Relaxed structures: P4/mbm Nb3B2(100) on P-6m2 WC(10-10)

2 cells of Nb3B2(100) on 5 of WC(10-10), with [010] along [1-21-6]; the film is strained by +3.0% and −2.0% in the plane and +0.2% along its normal. The learned potential PET-MAD placed the film on the substrate, for up to three pairs of terminations. DFT then relaxed up to 6 Å on each side of the interface, with the rest of the substrate held and the rest of the film rigid, and the same atoms of each slab alone.

The interface (16 B, 25 C, 24 Nb and 25 W atoms), relaxed in r2SCAN+rVV10:
90
Lattice="-5.6658 2.9049 0 -2.8329 -5.8098 0 0 0 38.4" pbc="T T F"
W -5.668 -2.905 7.407
W -2.835 -2.905 7.407
W -5.668 0 7.407
W -2.835 0 7.407
W -0.002 0 7.407
C -4.253 -4.358 8.134
C -7.086 -1.453 8.134
C -4.253 -1.453 8.134
C -1.42 -1.453 8.134
C -4.253 1.452 8.134
W -2.834 -4.357 9.838
W -5.667 -1.452 9.838
W -2.834 -1.452 9.838
W -5.667 1.452 9.838
W -2.834 1.452 9.838
C -7.087 -2.905 10.694
C -4.254 -2.905 10.694
C -1.421 -2.905 10.694
C -4.254 0 10.694
C -1.421 0 10.694
W -5.666 -2.905 12.368
W -2.833 -2.905 12.368
W -5.666 0 12.368
W -2.833 0 12.368
W 0 0 12.368
C -4.249 -4.357 13.207
C -7.082 -1.452 13.207
C -4.249 -1.452 13.207
C -1.416 -1.452 13.207
C -4.249 1.452 13.207
W -2.833 -4.352 14.885
W -5.664 -1.45 14.866
W -2.828 -1.452 14.892
W -2.831 1.45 14.885
W -5.668 1.458 14.881
C -7.09 -2.908 15.714
C -4.217 -2.902 15.717
C -1.437 -2.908 15.714
C -4.24 0.004 15.718
C -1.418 0.005 15.739
W -5.63 -2.905 17.322
W -5.676 -0.022 17.323
W -2.855 -5.796 17.405
W -2.831 -0.005 17.431
W -2.82 -2.93 17.481
C -4.257 -1.429 18.1
C -7.033 -1.529 18.162
C -4.322 1.37 18.232
C -4.277 -4.312 18.312
C -1.385 -1.45 18.308
B -5.7 1.588 19.258
B -7.042 -1.018 19.587
Nb -6.265 -3.319 19.89
Nb -4.612 -0.419 19.928
Nb -3.566 -4.592 20.438
Nb -2.033 -1.814 20.615
B -4.326 -2.449 21.203
B -2.895 0.472 21.221
Nb -5.147 1.621 21.741
Nb -6.547 -1.277 21.785
B -3.125 -3.068 22.399
B -1.679 -0.154 22.381
Nb -5.419 -3.693 22.915
Nb -3.975 -0.798 22.923
Nb -2.605 -5.132 23.735
Nb -1.183 -2.227 23.737
B -5.945 -1.599 24.216
B -4.533 1.311 24.206
Nb -3.699 -2.752 24.874
Nb -2.282 0.153 24.874
B -7.12 -0.998 25.532
B -5.703 1.906 25.532
Nb -6.228 -3.267 25.964
Nb -4.812 -0.363 25.964
Nb -3.395 -4.721 26.855
Nb -1.979 -1.817 26.855
B -4.276 -2.463 27.277
B -2.859 0.442 27.277
Nb -6.542 -1.294 27.973
Nb -5.126 1.611 27.973
B -3.058 -3.077 28.667
B -1.642 -0.172 28.667
Nb -5.358 -3.723 29.043
Nb -3.941 -0.818 29.043
Nb -2.533 -5.166 29.92
Nb -1.116 -2.261 29.92
B -5.82 -1.678 30.181
B -4.403 1.227 30.181
Nb -3.838 -2.702 30.997
Nb -2.422 0.203 30.997

The strained slab of P4/mbm Nb3B2(100) alone (16 B and 24 Nb atoms), relaxed in r2SCAN+rVV10:
40
Lattice="-5.6658 2.9049 0 -2.8329 -5.8098 0 0 0 25.6" pbc="T T F"
B -7.03 -0.898 7.107
B -5.614 2.007 7.107
Nb -6.269 -3.09 7.324
Nb -4.853 -0.185 7.324
Nb -3.358 -4.604 8.064
Nb -1.942 -1.699 8.064
B -4.277 -2.318 8.587
B -2.86 0.587 8.588
Nb -6.442 -1.205 9.299
Nb -5.026 1.7 9.299
B -3.029 -2.953 9.835
B -1.613 -0.048 9.835
Nb -5.308 -3.607 10.369
Nb -3.891 -0.702 10.369
Nb -2.53 -5.032 11.22
Nb -1.113 -2.127 11.22
B -5.854 -1.506 11.696
B -4.437 1.398 11.696
Nb -3.615 -2.656 12.35
Nb -2.199 0.248 12.35
B -7.036 -0.903 13.008
B -5.62 2.002 13.008
Nb -6.145 -3.172 13.44
Nb -4.728 -0.267 13.44
Nb -3.312 -4.626 14.331
Nb -1.895 -1.721 14.331
B -4.192 -2.368 14.754
B -2.775 0.537 14.754
Nb -6.459 -1.199 15.45
Nb -5.042 1.706 15.45
B -2.975 -2.981 16.143
B -1.558 -0.076 16.143
Nb -5.274 -3.628 16.519
Nb -3.858 -0.723 16.519
Nb -8.115 -2.165 17.396
Nb -6.698 0.739 17.396
B -5.736 -1.582 17.658
B -4.32 1.322 17.658
Nb -3.754 -2.606 18.473
Nb -2.338 0.298 18.473

The interface (16 B, 25 C, 24 Nb and 25 W atoms), relaxed in r2SCAN+rVV10:
90
Lattice="-5.6658 2.9049 0 -2.8329 -5.8098 0 0 0 38.4" pbc="T T F"
W -5.668 -2.905 7.511
W -2.835 -2.905 7.511
W -5.668 0 7.511
W -2.835 0 7.511
W -0.002 0 7.511
C -4.253 -4.358 8.237
C -7.086 -1.453 8.237
C -4.253 -1.453 8.237
C -1.42 -1.453 8.237
C -4.253 1.452 8.237
W -2.834 -4.357 9.942
W -5.667 -1.452 9.942
W -2.834 -1.452 9.942
W -5.667 1.452 9.942
W -2.834 1.452 9.942
C -7.087 -2.905 10.798
C -4.254 -2.905 10.798
C -1.421 -2.905 10.798
C -4.254 0 10.798
C -1.421 0 10.798
W -5.666 -2.905 12.472
W -2.833 -2.905 12.472
W -5.666 0 12.472
W -2.833 0 12.472
W 0 0 12.472
C -4.249 -4.357 13.311
C -7.082 -1.452 13.311
C -4.249 -1.452 13.311
C -1.416 -1.452 13.311
C -4.249 1.452 13.311
W -2.83 -4.357 14.986
W -2.831 -1.456 14.984
W -5.668 -1.448 14.99
W -5.664 1.45 14.993
W -2.835 1.454 14.974
C -7.087 -2.9 15.826
C -4.248 -2.893 15.802
C -7.073 0.001 15.847
C -4.262 -0.005 15.819
C -1.409 -0.01 15.809
W -5.682 -2.904 17.498
W -2.818 -2.921 17.505
W -5.65 0.001 17.538
W -2.853 0.018 17.467
W -5.647 2.89 17.513
C -4.253 -4.353 17.912
C -4.323 -1.494 18.288
C -4.25 1.421 18.258
C -1.352 -1.333 18.429
C -7.046 -1.426 18.461
Nb -4.3 -4.365 19.878
B -2.032 -3.77 19.89
Nb -2.909 -1.511 19.898
B -0.752 -0.864 20.025
Nb -5.61 -1.857 20.357
Nb -4.134 0.996 20.364
B -1.851 -0.23 21.437
B -3.348 -3.054 21.52
Nb -8.034 -2.505 21.777
Nb -6.609 0.404 21.788
Nb -5.284 -3.886 22.654
Nb -3.856 -0.997 22.665
B -6.134 -1.662 23.059
B -4.722 1.252 23.07
Nb -2.717 -3.412 23.771
Nb -1.283 -0.501 23.758
B -4.95 -2.255 24.391
B -3.526 0.651 24.381
Nb -7.261 -2.891 24.861
Nb -5.845 0.014 24.861
Nb -4.429 -4.344 25.743
Nb -3.012 -1.44 25.743
B -2.118 -3.707 26.192
B -0.701 -0.802 26.192
Nb -5.549 -1.949 26.837
Nb -4.132 0.956 26.837
B -3.3 -3.107 27.511
B -1.883 -0.203 27.511
Nb -8.089 -2.463 27.952
Nb -6.672 0.442 27.952
Nb -5.246 -3.915 28.803
Nb -3.829 -1.01 28.803
B -6.219 -1.606 29.197
B -4.803 1.299 29.197
Nb -2.712 -3.413 30.059
Nb -1.296 -0.508 30.059
B -5.063 -2.188 30.388
B -3.646 0.717 30.388
Nb -7.125 -2.964 30.883
Nb -5.709 -0.059 30.883

The strained slab of P4/mbm Nb3B2(100) alone (16 B and 24 Nb atoms), relaxed in r2SCAN+rVV10:
40
Lattice="-5.6658 2.9049 0 -2.8329 -5.8098 0 0 0 25.6" pbc="T T F"
Nb -4.261 -4.45 7.226
Nb -2.844 -1.545 7.226
B -2.198 -3.677 7.696
B -0.782 -0.772 7.696
Nb -5.534 -1.98 8.041
Nb -4.117 0.925 8.041
B -3.351 -3.091 8.906
B -1.935 -0.186 8.906
Nb -7.989 -2.525 9.288
Nb -6.573 0.38 9.288
Nb -5.203 -3.959 10.143
Nb -3.787 -1.054 10.143
B -6.06 -1.71 10.57
B -4.643 1.195 10.57
Nb -2.645 -3.456 11.257
Nb -1.229 -0.551 11.257
B -4.881 -2.308 11.902
B -3.465 0.597 11.902
Nb -7.192 -2.945 12.36
Nb -5.775 -0.04 12.36
Nb -4.359 -4.399 13.242
Nb -2.942 -1.494 13.242
B -2.048 -3.761 13.691
B -0.631 -0.856 13.691
Nb -5.479 -2.003 14.336
Nb -4.062 0.902 14.336
B -3.23 -3.162 15.01
B -1.813 -0.257 15.01
Nb -8.019 -2.517 15.451
Nb -6.603 0.388 15.451
Nb -5.176 -3.969 16.302
Nb -3.76 -1.064 16.302
B -6.149 -1.66 16.696
B -4.733 1.244 16.696
Nb -2.643 -3.467 17.558
Nb -1.226 -0.562 17.558
B -4.993 -2.242 17.887
B -3.577 0.663 17.887
Nb -7.056 -3.018 18.382
Nb -5.639 -0.113 18.382

The interface (16 B, 25 C, 24 Nb and 25 W atoms), relaxed in r2SCAN+rVV10:
90
Lattice="-5.6658 2.9049 0 -2.8329 -5.8098 0 0 0 38.4" pbc="T T F"
W -5.668 -2.905 7.453
W -2.835 -2.905 7.453
W -5.668 0 7.453
W -2.835 0 7.453
W -0.002 0 7.453
C -4.253 -4.358 8.18
C -7.086 -1.453 8.18
C -4.253 -1.453 8.18
C -1.42 -1.453 8.18
C -4.253 1.452 8.18
W -2.834 -4.357 9.884
W -5.667 -1.452 9.884
W -2.834 -1.452 9.884
W -5.667 1.452 9.884
W -2.834 1.452 9.884
C -7.087 -2.905 10.74
C -4.254 -2.905 10.74
C -1.421 -2.905 10.74
C -4.254 0 10.74
C -1.421 0 10.74
W -5.666 -2.905 12.415
W -2.833 -2.905 12.415
W -5.666 0 12.415
W -2.833 0 12.415
W 0 0 12.415
C -4.249 -4.357 13.253
C -7.082 -1.452 13.253
C -4.249 -1.452 13.253
C -1.416 -1.452 13.253
C -4.249 1.452 13.253
W -2.836 -4.352 14.939
W -2.829 -1.456 14.938
W -5.663 -1.45 14.918
W -2.831 1.448 14.925
W -5.671 1.459 14.915
C -7.096 -2.894 15.734
C -4.234 -0.016 15.743
C -4.22 -2.914 15.794
C -1.43 -2.91 15.769
C -1.43 0.008 15.78
W -5.653 -2.88 17.378
W -5.673 0.022 17.377
W -0.029 -0.002 17.45
W -2.82 -0.018 17.477
W -2.819 -2.928 17.557
C -4.266 1.449 17.86
C -1.381 -1.45 18.186
C -7.117 -1.537 18.312
C -4.147 -1.53 18.368
C -4.394 -4.334 18.604
Nb -6.777 -3.741 19.703
Nb -5.613 -1.056 19.765
B -3.489 -1.941 19.934
B -2.003 0.949 20.149
Nb -1.098 -1.405 20.346
Nb -2.655 -4.281 20.381
Nb -3.967 0.128 21.634
Nb -5.421 -2.763 21.703
B -6.319 -0.482 21.986
B -4.915 2.378 21.964
Nb -2.869 -2.27 22.525
Nb -1.437 0.605 22.564
B -5.143 -1.089 23.343
B -3.739 1.777 23.338
Nb -7.48 -1.736 23.721
Nb -6.051 1.158 23.718
Nb -4.609 -3.205 24.608
Nb -3.185 -0.303 24.603
B -2.318 -2.56 25.056
B -0.901 0.345 25.056
Nb -5.74 -0.803 25.715
Nb -4.324 2.102 25.715
B -3.501 -1.956 26.34
B -2.084 0.949 26.34
Nb -2.584 -4.237 26.825
Nb -1.168 -1.332 26.825
Nb -5.451 -2.765 27.673
Nb -4.035 0.14 27.673
B -6.325 -0.51 28.185
B -4.909 2.395 28.185
Nb -2.898 -2.265 28.748
Nb -1.482 0.64 28.748
B -5.099 -1.132 29.426
B -3.683 1.773 29.426
Nb -7.413 -1.761 29.973
Nb -5.997 1.144 29.973
Nb -4.515 -3.272 30.706
Nb -3.099 -0.367 30.706
B -2.343 -2.56 30.932
B -0.927 0.345 30.932

The strained slab of P4/mbm Nb3B2(100) alone (16 B and 24 Nb atoms), relaxed in r2SCAN+rVV10:
40
Lattice="-5.6658 2.9049 0 -2.8329 -5.8098 0 0 0 25.6" pbc="T T F"
Nb -7.111 -3.031 7.119
Nb -5.695 -0.127 7.119
B -5.093 -4.077 7.925
B -3.677 -1.173 7.925
Nb -2.734 -3.485 8.166
Nb -1.317 -0.58 8.166
Nb -5.579 -2.016 9.058
Nb -4.163 0.889 9.058
B -7.882 -2.662 9.436
B -6.465 0.243 9.436
Nb -4.393 -4.447 10.159
Nb -2.977 -1.542 10.159
B -6.665 -3.278 10.836
B -5.249 -0.373 10.836
Nb -7.548 -1.015 11.27
Nb -6.131 1.89 11.27
Nb -4.728 -2.462 12.132
Nb -3.311 0.443 12.132
B -3.834 -4.732 12.598
B -2.418 -1.827 12.598
Nb -7.257 -2.975 13.257
Nb -5.841 -0.07 13.257
B -5.018 -4.128 13.882
B -3.601 -1.223 13.882
Nb -2.685 -3.504 14.367
Nb -1.268 -0.599 14.367
Nb -5.551 -2.032 15.215
Nb -4.135 0.873 15.215
B -7.842 -2.682 15.727
B -6.425 0.223 15.727
Nb -4.415 -4.437 16.29
Nb -2.998 -1.532 16.29
B -6.616 -3.304 16.968
B -5.199 -0.399 16.968
Nb -7.514 -1.028 17.515
Nb -6.097 1.877 17.515
Nb -4.615 -2.539 18.248
Nb -3.199 0.366 18.248
B -3.86 -4.732 18.474
B -2.443 -1.827 18.474
